Relaxed surfaces of Fe2RhBO6 (P212121)

Miller indices refer to the conventional cell with roughly a = 10.1 Å, b = 8.6 Å, c = 4.5 Å. A slab's termination, or an adsorbate's site, needn't be the most stable one. Unless it was free, the lattice is the bulk crystal's, which may come from another functional.

A (101) slab (8 B, 16 Fe, 48 O and 8 Rh atoms, net moment 2 μB), relaxed in r2SCAN+U:
80
Lattice="8.5789 0 0 0 11.025 0 0 0 23.0095" pbc="T T F"
O 2.171 4.708 6.205
Fe 2.19 6.514 6.234
O 6.549 5.129 6.423
O 3.383 10.637 6.437
O 1 10.869 6.419
O 0.543 7.052 6.843
O 3.799 6.982 6.946
B 2.14 10.328 6.889
Fe 6.431 3.213 6.998
O 7.965 2.242 7.234
O 4.982 2.132 7.363
B 2.102 4.13 7.462
Rh 8.07 0.157 7.63
O 2.154 2.698 7.587
Fe 8.013 5.684 7.642
Fe 4.65 0.222 7.658
Rh 5.037 5.539 7.769
O 2.126 9.375 7.986
O 7.634 9.34 8.064
O 5.218 9.377 8.17
O 0.92 4.571 8.316
O 3.336 4.593 8.457
Fe 3.819 8.142 8.521
O 6.432 4.331 8.648
Rh 0.564 8.152 8.588
Fe 0.53 2.545 8.759
O 6.436 0.154 8.941
Rh 3.647 2.627 8.88
B 6.424 9.634 8.921
O 3.579 0.646 9.13
O 0.684 0.669 9.071
O 7.725 6.802 9.115
O 4.875 6.725 9.334
O 2.128 7.146 9.507
B 6.434 3.747 9.94
Fe 2.132 10.741 9.864
O 7.605 2.878 10.126
Fe 2.116 5.134 10.077
O 5.242 2.839 10.192
O 6.417 9.004 10.245
O 2.138 2.904 10.284
O 3.323 9.042 10.378
O 0.951 9.065 10.361
Fe 6.423 6.772 10.494
Fe 6.442 1.177 10.62
B 2.156 8.163 10.596
O 6.406 4.771 11.031
O 0.567 5.188 11.151
O 7.876 0.268 11.386
O 3.459 5.115 11.396
O 5.006 0.232 11.493
O 2.188 0.733 11.609
B 2.13 2.281 11.602
Fe 4.842 9.341 11.7
Rh 7.911 9.306 11.661
Rh 4.852 3.775 11.949
O 2.196 7.598 11.895
Fe 8.148 3.827 12.001
O 7.555 7.349 12.114
O 5.149 7.366 12.202
O 0.925 2.524 12.353
O 3.341 2.59 12.476
O 6.428 2.593 12.573
Rh 0.876 6.333 12.8
Fe 0.34 0.673 12.866
Rh 3.794 0.744 12.92
Fe 3.64 6.242 12.916
O 6.404 9.242 12.941
B 6.387 7.79 13.049
O 0.65 9.81 13.184
O 3.633 9.796 13.201
Fe 2.112 8.738 13.524
B 6.428 1.646 13.624
O 8.124 4.925 13.602
O 4.823 4.886 13.668
O 5.203 1.211 14.105
O 7.604 1.218 14.1
Fe 6.496 5.428 14.249
O 2.314 6.97 14.214
O 6.404 7.227 14.321

A (101) slab with OH added as an adsorbate (8 B, 16 Fe, 1 H, 49 O and 8 Rh atoms, net moment 1 μB), relaxed in r2SCAN+U with the first 23 atoms held:
82
Lattice="8.5789 0 0 0 11.025 0 0 0 23.0095" pbc="T T F"
O 2.171 4.708 6.205
Fe 2.19 6.514 6.234
O 6.549 5.129 6.423
O 3.383 10.637 6.437
O 1 10.869 6.419
O 0.543 7.052 6.843
O 3.799 6.982 6.946
B 2.14 10.328 6.889
Fe 6.431 3.213 6.998
O 7.965 2.242 7.234
O 4.982 2.132 7.363
B 2.102 4.13 7.462
Rh 8.07 0.157 7.63
O 2.154 2.698 7.587
Fe 8.013 5.684 7.642
Fe 4.65 0.222 7.658
Rh 5.037 5.539 7.769
O 2.126 9.375 7.986
O 7.634 9.34 8.064
O 5.218 9.377 8.17
O 0.92 4.571 8.316
O 3.336 4.593 8.457
O 6.432 4.331 8.648
Fe 3.818 8.144 8.521
Rh 0.562 8.153 8.579
Fe 0.526 2.548 8.761
O 6.436 0.152 8.945
Rh 3.647 2.625 8.881
B 6.426 9.634 8.922
O 3.581 0.646 9.132
O 0.682 0.673 9.072
O 7.72 6.804 9.109
O 4.865 6.718 9.336
O 2.125 7.148 9.497
B 6.432 3.739 9.939
Fe 2.132 10.75 9.866
O 7.605 2.875 10.126
Fe 2.137 5.144 10.08
O 5.242 2.83 10.188
O 6.421 8.998 10.244
O 2.141 2.915 10.292
O 0.95 9.08 10.337
O 3.325 9.038 10.379
Fe 6.418 6.748 10.491
Fe 6.448 1.178 10.626
B 2.147 8.173 10.587
O 6.402 4.764 11.026
O 0.572 5.2 11.174
O 7.868 0.243 11.395
O 3.435 5.121 11.44
O 5.01 0.223 11.492
O 2.18 0.733 11.609
B 2.12 2.282 11.609
Fe 4.867 9.336 11.69
Rh 7.93 9.279 11.652
O 2.145 7.604 11.874
Rh 4.847 3.771 11.962
O 7.649 7.319 12.045
Fe 8.1 3.821 12.052
O 5.199 7.349 12.18
O 0.914 2.524 12.354
O 3.344 2.577 12.485
O 6.424 2.579 12.571
Rh 0.734 6.383 12.744
Fe 0.345 0.661 12.868
Rh 3.796 0.731 12.919
O 6.43 9.203 12.94
Fe 3.753 6.219 12.953
B 6.348 7.764 13.111
O 0.684 9.784 13.165
O 3.648 9.761 13.194
Fe 2.14 8.705 13.515
B 6.428 1.635 13.631
O 8.084 4.967 13.562
O 4.841 4.873 13.661
O 5.202 1.191 14.1
O 7.606 1.199 14.091
O 2.263 6.852 14.117
O 6.41 7.19 14.321
Fe 6.502 5.34 14.561
O 6.521 4.587 16.203
H 7.318 4.189 16.56

A (101) slab with OH added as an adsorbate (8 B, 16 Fe, 1 H, 49 O and 8 Rh atoms, net moment 1 μB), relaxed in r2SCAN+U with the first 23 atoms held:
82
Lattice="8.5789 0 0 0 11.025 0 0 0 23.0095" pbc="T T F"
O 2.171 4.708 6.205
Fe 2.19 6.514 6.234
O 6.549 5.129 6.423
O 3.383 10.637 6.437
O 1 10.869 6.419
O 0.543 7.052 6.843
O 3.799 6.982 6.946
B 2.14 10.328 6.889
Fe 6.431 3.213 6.998
O 7.965 2.242 7.234
O 4.982 2.132 7.363
B 2.102 4.13 7.462
Rh 8.07 0.157 7.63
O 2.154 2.698 7.587
Fe 8.013 5.684 7.642
Fe 4.65 0.222 7.658
Rh 5.037 5.539 7.769
O 2.126 9.375 7.986
O 7.634 9.34 8.064
O 5.218 9.377 8.17
O 0.92 4.571 8.316
O 3.336 4.593 8.457
O 6.432 4.331 8.648
Fe 3.829 8.131 8.523
Rh 0.563 8.156 8.579
Fe 0.524 2.553 8.763
O 6.437 0.149 8.949
Rh 3.646 2.626 8.883
B 6.425 9.632 8.922
O 3.574 0.646 9.128
O 0.669 0.676 9.082
O 7.709 6.815 9.077
O 4.893 6.726 9.346
O 2.128 7.151 9.496
B 6.428 3.743 9.94
Fe 2.124 10.756 9.865
O 7.599 2.875 10.128
Fe 2.137 5.139 10.07
O 5.239 2.839 10.194
O 2.135 2.916 10.29
O 6.413 8.994 10.251
O 0.94 9.079 10.347
O 3.317 9.052 10.368
Fe 6.473 6.753 10.509
Fe 6.452 1.186 10.627
B 2.148 8.174 10.585
O 6.402 4.771 11.028
O 0.581 5.171 11.157
O 7.834 0.23 11.428
O 3.444 5.133 11.423
O 4.99 0.256 11.484
O 2.173 0.743 11.611
B 2.112 2.29 11.611
Fe 4.842 9.38 11.648
Rh 7.932 9.252 11.666
O 7.796 7.291 11.869
O 2.168 7.607 11.872
Rh 4.845 3.786 11.964
Fe 8.091 3.828 12.058
O 5.11 7.427 12.301
O 0.903 2.528 12.357
O 3.332 2.599 12.487
O 6.418 2.593 12.582
Rh 0.751 6.385 12.699
Fe 0.331 0.669 12.875
Rh 3.786 0.753 12.924
Fe 3.675 6.209 12.963
O 6.392 9.246 12.959
O 0.675 9.79 13.17
O 3.642 9.788 13.188
B 6.058 7.924 13.294
O 8.049 5.021 13.534
Fe 2.137 8.724 13.514
B 6.421 1.652 13.642
O 4.824 4.905 13.659
O 5.195 1.208 14.109
O 7.6 1.215 14.105
O 2.21 6.89 14.14
O 6.329 7.281 14.409
Fe 6.481 5.399 14.543
O 6.531 4.626 16.172
H 7.328 4.21 16.504

A (101) slab with OH added as an adsorbate (8 B, 16 Fe, 1 H, 49 O and 8 Rh atoms, net moment 1 μB), relaxed in r2SCAN+U with the first 23 atoms held:
82
Lattice="8.5789 0 0 0 11.025 0 0 0 23.0095" pbc="T T F"
O 2.171 4.708 6.205
Fe 2.19 6.514 6.234
O 6.549 5.129 6.423
O 3.383 10.637 6.437
O 1 10.869 6.419
O 0.543 7.052 6.843
O 3.799 6.982 6.946
B 2.14 10.328 6.889
Fe 6.431 3.213 6.998
O 7.965 2.242 7.234
O 4.982 2.132 7.363
B 2.102 4.13 7.462
Rh 8.07 0.157 7.63
O 2.154 2.698 7.587
Fe 8.013 5.684 7.642
Fe 4.65 0.222 7.658
Rh 5.037 5.539 7.769
O 2.126 9.375 7.986
O 7.634 9.34 8.064
O 5.218 9.377 8.17
O 0.92 4.571 8.316
O 3.336 4.593 8.457
O 6.432 4.331 8.648
Fe 3.829 8.131 8.523
Rh 0.562 8.155 8.579
Fe 0.525 2.553 8.762
O 6.436 0.149 8.949
Rh 3.646 2.626 8.882
B 6.425 9.631 8.921
O 3.574 0.646 9.128
O 0.669 0.675 9.082
O 7.709 6.814 9.078
O 4.891 6.725 9.346
O 2.127 7.15 9.497
B 6.427 3.744 9.941
Fe 2.124 10.756 9.864
O 7.599 2.875 10.128
Fe 2.137 5.139 10.07
O 5.239 2.838 10.194
O 2.134 2.914 10.29
O 6.414 8.993 10.25
O 0.941 9.078 10.348
O 3.317 9.051 10.368
Fe 6.471 6.754 10.509
Fe 6.453 1.185 10.625
B 2.149 8.172 10.585
O 6.401 4.771 11.027
O 0.581 5.169 11.158
O 7.834 0.229 11.425
O 3.444 5.132 11.422
O 4.992 0.255 11.484
O 2.174 0.741 11.612
B 2.112 2.289 11.611
Fe 4.844 9.379 11.646
Rh 7.932 9.25 11.665
O 7.799 7.29 11.87
O 2.168 7.605 11.871
Rh 4.845 3.785 11.963
Fe 8.09 3.827 12.059
O 5.116 7.423 12.3
O 0.902 2.526 12.356
O 3.33 2.597 12.488
O 6.418 2.594 12.583
Rh 0.75 6.383 12.701
Fe 0.331 0.666 12.872
Rh 3.787 0.751 12.923
Fe 3.677 6.209 12.962
O 6.393 9.244 12.959
O 0.675 9.788 13.169
O 3.644 9.787 13.184
B 6.063 7.921 13.294
O 8.048 5.021 13.533
Fe 2.138 8.723 13.512
B 6.421 1.648 13.639
O 4.823 4.902 13.66
O 5.193 1.204 14.105
O 7.598 1.208 14.101
O 2.214 6.888 14.138
O 6.332 7.28 14.411
Fe 6.477 5.397 14.541
O 6.528 4.618 16.17
H 7.356 4.337 16.564

A (101) slab with O added as an adsorbate (8 B, 16 Fe, 49 O and 8 Rh atoms), relaxed in r2SCAN+U with the first 23 atoms held:
81
Lattice="8.5789 0 0 0 11.025 0 0 0 23.0095" pbc="T T F"
O 2.171 4.708 6.205
Fe 2.19 6.514 6.234
O 6.549 5.129 6.423
O 3.383 10.637 6.437
O 1 10.869 6.419
O 0.543 7.052 6.843
O 3.799 6.982 6.946
B 2.14 10.328 6.889
Fe 6.431 3.213 6.998
O 7.965 2.242 7.234
O 4.982 2.132 7.363
B 2.102 4.13 7.462
Rh 8.07 0.157 7.63
O 2.154 2.698 7.587
Fe 8.013 5.684 7.642
Fe 4.65 0.222 7.658
Rh 5.037 5.539 7.769
O 2.126 9.375 7.986
O 7.634 9.34 8.064
O 5.218 9.377 8.17
O 0.92 4.571 8.316
O 3.336 4.593 8.457
O 6.432 4.331 8.648
Fe 3.809 8.156 8.535
Rh 0.572 8.154 8.602
Fe 0.528 2.526 8.758
O 6.433 0.153 8.944
Rh 3.645 2.629 8.874
B 6.425 9.639 8.928
O 3.565 0.646 9.118
O 0.673 0.657 9.082
O 7.742 6.798 9.121
O 4.872 6.734 9.324
O 2.12 7.14 9.573
B 6.439 3.751 9.935
Fe 2.131 10.751 9.888
O 7.613 2.89 10.124
Fe 2.066 5.119 10.053
O 5.242 2.846 10.178
O 6.424 8.997 10.248
O 2.129 2.926 10.262
O 3.317 9.021 10.446
O 0.956 9.063 10.387
Fe 6.419 6.799 10.462
Fe 6.405 1.175 10.638
B 2.148 8.156 10.662
O 6.414 4.782 11.016
O 0.572 5.2 11.208
O 3.464 5.11 11.31
O 4.949 0.247 11.449
O 7.843 0.282 11.411
O 2.14 0.761 11.579
B 2.134 2.3 11.585
Rh 7.91 9.327 11.658
Fe 4.812 9.41 11.785
Rh 4.857 3.773 11.928
Fe 8.098 3.799 11.992
O 2.148 7.595 12.007
O 7.597 7.349 12.105
O 5.202 7.368 12.165
O 0.933 2.58 12.342
O 3.34 2.602 12.449
O 6.406 2.581 12.549
Fe 3.777 6.21 12.748
Rh 0.68 6.37 12.829
Fe 0.326 0.764 12.868
Rh 3.772 0.77 12.899
O 6.416 9.241 12.949
B 6.397 7.801 13.051
O 0.611 9.893 13.183
O 3.682 9.722 13.328
Fe 2.078 8.893 13.513
O 8.019 4.943 13.581
B 6.413 1.643 13.654
O 4.821 4.876 13.662
O 5.281 1.086 14.113
O 7.659 1.359 14.118
O 2.26 6.081 14.093
Fe 6.437 5.426 14.331
O 6.396 7.229 14.316
O 1.526 7.237 14.526

A (101) slab with O added as an adsorbate (8 B, 16 Fe, 49 O and 8 Rh atoms, net moment 2 μB), relaxed in r2SCAN+U with the first 23 atoms held:
81
Lattice="8.5789 0 0 0 11.025 0 0 0 23.0095" pbc="T T F"
O 2.171 4.708 6.205
Fe 2.19 6.514 6.234
O 6.549 5.129 6.423
O 3.383 10.637 6.437
O 1 10.869 6.419
O 0.543 7.052 6.843
O 3.799 6.982 6.946
B 2.14 10.328 6.889
Fe 6.431 3.213 6.998
O 7.965 2.242 7.234
O 4.982 2.132 7.363
B 2.102 4.13 7.462
Rh 8.07 0.157 7.63
O 2.154 2.698 7.587
Fe 8.013 5.684 7.642
Fe 4.65 0.222 7.658
Rh 5.037 5.539 7.769
O 2.126 9.375 7.986
O 7.634 9.34 8.064
O 5.218 9.377 8.17
O 0.92 4.571 8.316
O 3.336 4.593 8.457
O 6.432 4.331 8.648
Fe 3.805 8.165 8.518
Rh 0.561 8.159 8.589
Fe 0.537 2.52 8.756
Rh 3.646 2.62 8.881
B 6.422 9.647 8.938
O 6.44 0.149 8.975
O 3.579 0.643 9.132
O 0.683 0.654 9.082
O 7.732 6.8 9.117
O 4.856 6.73 9.318
O 2.117 7.15 9.51
B 6.434 3.741 9.928
Fe 2.138 10.757 9.916
Fe 2.117 5.136 10.031
O 7.617 2.882 10.115
O 5.249 2.833 10.177
O 2.134 2.879 10.285
O 6.411 8.988 10.264
O 3.318 9.036 10.408
O 0.934 9.073 10.368
Fe 6.397 6.773 10.454
B 2.14 8.172 10.6
Fe 6.444 1.17 10.717
O 6.406 4.784 11
O 0.597 5.156 11.182
O 7.876 0.229 11.435
O 3.425 5.135 11.363
O 5.005 0.196 11.533
O 2.235 0.715 11.629
B 2.149 2.231 11.609
Rh 7.892 9.273 11.709
Fe 4.862 9.327 11.776
Fe 8.14 3.732 11.95
Rh 4.848 3.796 11.91
O 2.149 7.598 11.898
O 7.582 7.309 12.105
O 5.162 7.305 12.159
O 0.932 2.482 12.358
O 3.357 2.595 12.465
O 6.411 2.611 12.489
Rh 0.773 6.301 12.81
Fe 3.627 6.274 12.844
Fe 0.247 0.69 12.977
Rh 3.869 0.78 12.988
O 6.409 9.085 13.047
B 6.394 7.614 13.051
O 0.623 9.793 13.226
O 3.659 9.767 13.272
O 8.14 4.912 13.527
Fe 2.115 8.771 13.523
O 4.702 4.891 13.604
B 6.436 2.13 13.936
O 7.56 1.306 14.139
O 2.178 6.912 14.129
O 5.131 1.393 14.201
Fe 6.414 5.033 14.247
O 6.412 6.862 14.235
O 6.464 3.347 14.783

A (101) slab with O added as an adsorbate (8 B, 16 Fe, 49 O and 8 Rh atoms), relaxed in r2SCAN+U with the first 23 atoms held:
81
Lattice="8.5789 0 0 0 11.025 0 0 0 23.0095" pbc="T T F"
O 2.171 4.708 6.205
Fe 2.19 6.514 6.234
O 6.549 5.129 6.423
O 3.383 10.637 6.437
O 1 10.869 6.419
O 0.543 7.052 6.843
O 3.799 6.982 6.946
B 2.14 10.328 6.889
Fe 6.431 3.213 6.998
O 7.965 2.242 7.234
O 4.982 2.132 7.363
B 2.102 4.13 7.462
Rh 8.07 0.157 7.63
O 2.154 2.698 7.587
Fe 8.013 5.684 7.642
Fe 4.65 0.222 7.658
Rh 5.037 5.539 7.769
O 2.126 9.375 7.986
O 7.634 9.34 8.064
O 5.218 9.377 8.17
O 0.92 4.571 8.316
O 3.336 4.593 8.457
O 6.432 4.331 8.648
Fe 3.804 8.166 8.514
Rh 0.561 8.16 8.584
Fe 0.536 2.522 8.755
Rh 3.647 2.621 8.88
B 6.424 9.646 8.938
O 6.441 0.149 8.978
O 3.58 0.643 9.132
O 0.682 0.656 9.083
O 7.722 6.807 9.103
O 4.839 6.723 9.321
O 2.119 7.154 9.507
B 6.432 3.736 9.929
Fe 2.139 10.762 9.913
Fe 2.107 5.144 10.041
O 7.622 2.887 10.12
O 5.249 2.825 10.174
O 2.135 2.886 10.289
O 6.416 8.983 10.262
Fe 6.39 6.754 10.435
O 3.325 9.037 10.405
O 0.938 9.08 10.356
B 2.144 8.18 10.595
Fe 6.454 1.168 10.724
O 6.395 4.777 11.001
O 0.567 5.205 11.173
O 7.874 0.196 11.439
O 3.4 5.124 11.394
O 5.01 0.191 11.531
O 2.226 0.714 11.629
B 2.143 2.232 11.611
Rh 7.915 9.244 11.698
Fe 4.872 9.324 11.768
Rh 4.843 3.784 11.913
O 2.138 7.608 11.89
Fe 8.135 3.752 11.965
O 7.614 7.261 12.041
O 5.187 7.292 12.146
O 0.923 2.487 12.351
O 3.354 2.584 12.472
O 6.414 2.599 12.48
Rh 0.712 6.386 12.75
Fe 3.665 6.262 12.864
Fe 0.262 0.676 12.969
Rh 3.87 0.768 12.986
O 6.436 9.053 13.034
B 6.381 7.596 13.052
O 0.655 9.78 13.217
O 3.673 9.745 13.267
O 8.138 4.935 13.534
Fe 2.134 8.736 13.538
O 4.717 4.871 13.614
B 6.446 2.115 13.929
O 7.567 1.282 14.125
O 2.22 6.842 14.114
O 5.14 1.375 14.194
O 6.425 6.851 14.223
Fe 6.438 5.015 14.252
O 6.478 3.324 14.776

A (101) slab with O2H added as an adsorbate (8 B, 16 Fe, 1 H, 50 O and 8 Rh atoms, net moment 0.9 μB), relaxed in r2SCAN+U with the first 23 atoms held:
83
Lattice="8.5789 0 0 0 11.025 0 0 0 23.0095" pbc="T T F"
O 2.171 4.708 6.205
Fe 2.19 6.514 6.234
O 6.549 5.129 6.423
O 3.383 10.637 6.437
O 1 10.869 6.419
O 0.543 7.052 6.843
O 3.799 6.982 6.946
B 2.14 10.328 6.889
Fe 6.431 3.213 6.998
O 7.965 2.242 7.234
O 4.982 2.132 7.363
B 2.102 4.13 7.462
Rh 8.07 0.157 7.63
O 2.154 2.698 7.587
Fe 8.013 5.684 7.642
Fe 4.65 0.222 7.658
Rh 5.037 5.539 7.769
O 2.126 9.375 7.986
O 7.634 9.34 8.064
O 5.218 9.377 8.17
O 0.92 4.571 8.316
O 3.336 4.593 8.457
O 6.432 4.331 8.648
Fe 3.817 8.144 8.521
Rh 0.563 8.152 8.58
Fe 0.527 2.549 8.761
O 6.436 0.152 8.943
Rh 3.647 2.626 8.881
B 6.426 9.633 8.921
O 3.58 0.647 9.131
O 0.684 0.673 9.07
O 7.723 6.802 9.113
O 4.865 6.718 9.336
O 2.125 7.146 9.496
B 6.434 3.74 9.94
Fe 2.133 10.749 9.865
O 7.606 2.875 10.125
Fe 2.139 5.143 10.083
O 5.242 2.833 10.19
O 6.422 8.997 10.242
O 2.142 2.919 10.292
O 0.951 9.079 10.337
O 3.324 9.035 10.381
Fe 6.416 6.751 10.489
Fe 6.448 1.177 10.625
B 2.146 8.17 10.588
O 6.408 4.765 11.027
O 0.58 5.2 11.187
O 7.872 0.242 11.387
O 3.443 5.122 11.443
O 5.005 0.227 11.485
O 2.179 0.735 11.604
B 2.124 2.285 11.609
Rh 7.932 9.283 11.649
Fe 4.86 9.344 11.694
O 2.14 7.597 11.874
Rh 4.856 3.771 11.965
Fe 8.1 3.814 12.055
O 7.639 7.324 12.057
O 5.2 7.351 12.181
O 0.917 2.524 12.354
O 3.345 2.579 12.485
O 6.426 2.57 12.57
Rh 0.725 6.382 12.759
Fe 0.351 0.659 12.862
Rh 3.793 0.731 12.915
O 6.431 9.214 12.932
Fe 3.763 6.217 12.954
B 6.355 7.775 13.102
O 0.687 9.782 13.162
O 3.652 9.753 13.201
Fe 2.143 8.703 13.511
B 6.428 1.619 13.628
O 8.077 4.962 13.565
O 4.864 4.875 13.671
O 5.209 1.172 14.1
O 7.61 1.186 14.083
O 2.272 6.845 14.116
O 6.406 7.22 14.327
Fe 6.504 5.377 14.562
O 6.354 4.694 16.286
O 7.575 5.405 16.636
H 7.228 6.1 17.215

A (101) slab with O2H added as an adsorbate (8 B, 16 Fe, 1 H, 50 O and 8 Rh atoms, net moment 3 μB), relaxed in r2SCAN+U with the first 23 atoms held:
83
Lattice="8.5789 0 0 0 11.025 0 0 0 23.0095" pbc="T T F"
O 2.171 4.708 6.205
Fe 2.19 6.514 6.234
O 6.549 5.129 6.423
O 3.383 10.637 6.437
O 1 10.869 6.419
O 0.543 7.052 6.843
O 3.799 6.982 6.946
B 2.14 10.328 6.889
Fe 6.431 3.213 6.998
O 7.965 2.242 7.234
O 4.982 2.132 7.363
B 2.102 4.13 7.462
Rh 8.07 0.157 7.63
O 2.154 2.698 7.587
Fe 8.013 5.684 7.642
Fe 4.65 0.222 7.658
Rh 5.037 5.539 7.769
O 2.126 9.375 7.986
O 7.634 9.34 8.064
O 5.218 9.377 8.17
O 0.92 4.571 8.316
O 3.336 4.593 8.457
O 6.432 4.331 8.648
Fe 3.817 8.144 8.524
Rh 0.562 8.151 8.584
Fe 0.529 2.544 8.759
O 6.434 0.154 8.939
Rh 3.648 2.624 8.881
B 6.425 9.635 8.92
O 3.581 0.644 9.132
O 0.688 0.669 9.068
O 7.728 6.798 9.123
O 4.878 6.723 9.331
O 2.123 7.141 9.501
B 6.435 3.745 9.939
Fe 2.133 10.74 9.866
O 7.607 2.877 10.123
Fe 2.138 5.136 10.074
O 5.246 2.835 10.19
O 6.419 9.006 10.243
O 2.142 2.908 10.288
O 0.946 9.071 10.349
O 3.317 9.031 10.387
Fe 6.418 6.769 10.503
Fe 6.439 1.178 10.617
B 2.141 8.158 10.597
O 6.415 4.77 11.027
O 0.598 5.168 11.192
O 7.879 0.275 11.377
O 3.462 5.127 11.405
O 5.005 0.231 11.491
O 2.189 0.733 11.609
B 2.131 2.281 11.606
Fe 4.857 9.34 11.7
Rh 7.912 9.314 11.656
O 2.146 7.583 11.887
Rh 4.857 3.781 11.957
Fe 8.114 3.798 12.023
O 7.593 7.375 12.124
O 5.176 7.364 12.173
O 0.925 2.521 12.356
O 3.347 2.589 12.479
O 6.427 2.591 12.58
Rh 0.787 6.291 12.85
Fe 0.343 0.67 12.863
Rh 3.797 0.742 12.922
Fe 3.73 6.235 12.92
O 6.41 9.243 12.94
B 6.405 7.78 13.081
O 0.66 9.793 13.167
O 3.638 9.781 13.202
Fe 2.125 8.735 13.496
B 6.428 1.641 13.632
O 8.109 4.942 13.567
O 4.837 4.902 13.652
O 5.2 1.206 14.105
O 7.603 1.193 14.088
O 2.239 6.905 14.131
O 6.404 7.231 14.324
Fe 6.485 5.392 14.548
O 6.387 4.686 16.267
O 7.617 5.405 16.572
H 7.286 6.12 17.137

A (101) slab with O2H added as an adsorbate (8 B, 16 Fe, 1 H, 50 O and 8 Rh atoms, net moment 0.9 μB), relaxed in r2SCAN+U with the first 23 atoms held:
83
Lattice="8.5789 0 0 0 11.025 0 0 0 23.0095" pbc="T T F"
O 2.171 4.708 6.205
Fe 2.19 6.514 6.234
O 6.549 5.129 6.423
O 3.383 10.637 6.437
O 1 10.869 6.419
O 0.543 7.052 6.843
O 3.799 6.982 6.946
B 2.14 10.328 6.889
Fe 6.431 3.213 6.998
O 7.965 2.242 7.234
O 4.982 2.132 7.363
B 2.102 4.13 7.462
Rh 8.07 0.157 7.63
O 2.154 2.698 7.587
Fe 8.013 5.684 7.642
Fe 4.65 0.222 7.658
Rh 5.037 5.539 7.769
O 2.126 9.375 7.986
O 7.634 9.34 8.064
O 5.218 9.377 8.17
O 0.92 4.571 8.316
O 3.336 4.593 8.457
O 6.432 4.331 8.648
Fe 3.815 8.145 8.521
Rh 0.561 8.152 8.581
Fe 0.528 2.549 8.76
O 6.437 0.152 8.945
Rh 3.648 2.626 8.88
B 6.426 9.633 8.922
O 3.581 0.646 9.132
O 0.684 0.673 9.07
O 7.721 6.802 9.112
O 4.866 6.72 9.332
O 2.124 7.148 9.502
B 6.438 3.738 9.938
Fe 2.132 10.75 9.867
O 7.613 2.879 10.126
Fe 2.133 5.142 10.086
O 5.249 2.827 10.185
O 6.421 8.996 10.245
O 2.139 2.916 10.292
O 0.945 9.081 10.338
O 3.321 9.04 10.383
Fe 6.411 6.744 10.487
Fe 6.454 1.177 10.627
B 2.141 8.175 10.591
O 6.411 4.762 11.025
O 0.591 5.227 11.21
O 7.877 0.235 11.39
O 3.457 5.124 11.415
O 5.013 0.227 11.492
O 2.183 0.733 11.611
B 2.123 2.285 11.61
Fe 4.863 9.339 11.69
Rh 7.927 9.275 11.656
O 2.132 7.614 11.881
Rh 4.857 3.77 11.957
Fe 8.108 3.823 12.063
O 7.619 7.316 12.075
O 5.183 7.349 12.181
O 0.918 2.523 12.357
O 3.347 2.584 12.482
O 6.43 2.575 12.573
Rh 0.72 6.411 12.787
Fe 0.352 0.658 12.863
Rh 3.799 0.739 12.918
O 6.423 9.206 12.939
Fe 3.732 6.202 12.953
B 6.342 7.764 13.103
O 0.687 9.776 13.166
O 3.661 9.771 13.203
Fe 2.159 8.718 13.507
B 6.432 1.629 13.632
O 8.073 4.971 13.564
O 4.845 4.868 13.662
O 5.207 1.193 14.105
O 7.61 1.183 14.085
O 2.276 6.848 14.127
O 6.379 7.213 14.332
Fe 6.493 5.368 14.565
O 6.326 4.608 16.261
O 7.524 5.377 16.592
H 7.156 6.075 17.156

A (101) slab with O2H added as an adsorbate (8 B, 16 Fe, 1 H, 50 O and 8 Rh atoms, net moment 1 μB), relaxed in r2SCAN+U with the first 23 atoms held:
83
Lattice="8.5789 0 0 0 11.025 0 0 0 23.0095" pbc="T T F"
O 2.171 4.708 6.205
Fe 2.19 6.514 6.234
O 6.549 5.129 6.423
O 3.383 10.637 6.437
O 1 10.869 6.419
O 0.543 7.052 6.843
O 3.799 6.982 6.946
B 2.14 10.328 6.889
Fe 6.431 3.213 6.998
O 7.965 2.242 7.234
O 4.982 2.132 7.363
B 2.102 4.13 7.462
Rh 8.07 0.157 7.63
O 2.154 2.698 7.587
Fe 8.013 5.684 7.642
Fe 4.65 0.222 7.658
Rh 5.037 5.539 7.769
O 2.126 9.375 7.986
O 7.634 9.34 8.064
O 5.218 9.377 8.17
O 0.92 4.571 8.316
O 3.336 4.593 8.457
O 6.432 4.331 8.648
Fe 3.812 8.148 8.517
Rh 0.564 8.156 8.587
Fe 0.53 2.545 8.758
O 6.436 0.154 8.941
Rh 3.647 2.626 8.883
B 6.424 9.632 8.922
O 3.584 0.646 9.136
O 0.681 0.67 9.074
O 7.724 6.807 9.105
O 4.861 6.725 9.323
O 2.127 7.157 9.507
B 6.431 3.743 9.942
Fe 2.131 10.751 9.872
O 7.606 2.879 10.132
Fe 2.117 5.141 10.07
O 5.246 2.838 10.202
O 6.414 9.004 10.244
O 2.136 2.906 10.284
O 0.944 9.076 10.359
O 3.321 9.056 10.376
Fe 6.41 6.759 10.466
Fe 6.442 1.173 10.613
B 2.155 8.178 10.595
O 6.407 4.775 11.026
O 0.577 5.198 11.158
O 7.864 0.261 11.398
O 3.45 5.123 11.389
O 5.021 0.222 11.509
O 2.187 0.742 11.618
B 2.128 2.292 11.607
Fe 4.847 9.329 11.705
Rh 7.9 9.295 11.67
O 2.193 7.617 11.892
Rh 4.85 3.804 11.965
Fe 8.149 3.847 12.004
O 5.146 7.335 12.137
O 7.563 7.327 12.07
O 0.919 2.535 12.356
O 3.341 2.6 12.477
O 6.434 2.644 12.619
Rh 0.858 6.372 12.803
Fe 0.337 0.681 12.87
Rh 3.799 0.751 12.921
Fe 3.625 6.249 12.914
B 6.378 7.697 12.99
O 6.396 9.163 12.963
O 0.641 9.814 13.186
O 3.636 9.798 13.201
Fe 2.107 8.75 13.528
B 6.432 1.667 13.641
O 8.154 5.012 13.609
O 4.746 4.871 13.676
O 5.203 1.218 14.104
O 7.603 1.215 14.103
Fe 6.482 5.276 14.218
O 2.296 6.981 14.21
O 6.375 7.076 14.238
O 6.177 4.767 15.946
O 7.021 5.491 16.767
H 6.429 6.179 17.117
